Relaxed point defects in Mo2GaN (P63/mmc)

Each is one defect in a periodic cell, named by the atoms that it adds and removes. Nearby atoms may have rearranged, and its site needn't be the most stable one. Unless it was free, the lattice is the bulk crystal's, which may come from another functional.

One Ga vacancy (Ga23Mo48N24), relaxed in r2SCAN:
95
Lattice="-8.5188 -4.9183 0 8.5188 -4.9183 0 0 0 14.5031" pbc="T T T"
N -1.431 -7.371 0.015
N 1.431 -7.371 0.015
N 0 -0.012 0.015
Mo 0 -8.197 1.406
Mo -7.097 -5.738 1.41
Mo -4.249 -5.744 1.4
Mo -1.419 -5.736 1.41
Mo 1.419 -5.736 1.41
Mo 4.249 -5.744 1.4
Mo 7.097 -5.738 1.41
Mo -5.678 -3.281 1.41
Mo -2.84 -3.279 1.396
Mo 0 -3.267 1.4
Mo 2.84 -3.279 1.396
Mo 5.678 -3.281 1.41
Ga -2.838 -6.558 3.626
Ga 0 -6.554 3.626
Ga 2.838 -6.558 3.626
Ga -7.096 -4.1 3.626
Ga -4.25 -4.105 3.626
Ga -1.419 -4.087 3.626
Ga 1.419 -4.087 3.626
Ga 4.25 -4.105 3.626
Ga 7.096 -4.1 3.626
Ga -2.85 -1.645 3.626
Ga 0 -1.638 3.626
Ga 2.85 -1.645 3.626
Mo 0 -8.197 5.846
Mo -7.097 -5.738 5.842
Mo -1.419 -5.736 5.842
Mo 1.419 -5.736 5.842
Mo 7.097 -5.738 5.842
Mo -5.678 -3.281 5.842
Mo 5.678 -3.281 5.842
Mo -4.249 -5.744 5.851
Mo 4.249 -5.744 5.851
Mo -2.84 -3.279 5.855
Mo 0 -3.267 5.851
Mo 2.84 -3.279 5.855
N -1.431 -7.371 7.236
N 1.431 -7.371 7.236
N 0 -0.012 7.236
N -5.675 -4.921 7.253
N -2.838 -4.92 7.264
N 0 -4.913 7.253
N 2.838 -4.92 7.264
N 5.675 -4.921 7.253
N -4.261 -2.46 7.264
N -1.42 -2.457 7.264
N 1.42 -2.457 7.264
N 4.261 -2.46 7.264
Mo 0 -6.521 8.622
Mo -7.067 -4.117 8.622
Mo 7.067 -4.117 8.622
Mo -5.657 -6.56 8.667
Mo -2.806 -6.577 8.668
Mo 2.806 -6.577 8.668
Mo 5.657 -6.56 8.667
Mo -4.246 -4.116 8.667
Mo -1.411 -4.078 8.667
Mo 1.411 -4.078 8.667
Mo 4.246 -4.116 8.667
Mo 0 -1.601 8.668
Ga -2.674 -8.206 10.877
Ga 2.674 -8.206 10.877
Ga -1.329 -5.877 10.877
Ga 1.329 -5.877 10.877
Ga -4.248 -5.745 10.877
Ga 4.248 -5.745 10.877
Ga -7.174 -5.59 10.877
Ga 7.174 -5.59 10.877
Ga -2.84 -3.279 10.877
Ga 0 -3.265 10.877
Ga 2.84 -3.279 10.877
Mo -5.657 -6.56 13.087
Mo -2.806 -6.577 13.086
Mo 2.806 -6.577 13.086
Mo 5.657 -6.56 13.087
Mo 0 -6.521 13.133
Mo -7.067 -4.117 13.133
Mo -4.246 -4.116 13.087
Mo -1.411 -4.078 13.087
Mo 1.411 -4.078 13.087
Mo 4.246 -4.116 13.087
Mo 7.067 -4.117 13.133
Mo 0 -1.601 13.086
N -5.675 -4.921 14.501
N -2.838 -4.92 14.491
N 0 -4.913 14.501
N 2.838 -4.92 14.491
N 5.675 -4.921 14.501
N -4.261 -2.46 14.491
N -1.42 -2.457 14.491
N 1.42 -2.457 14.491
N 4.261 -2.46 14.491
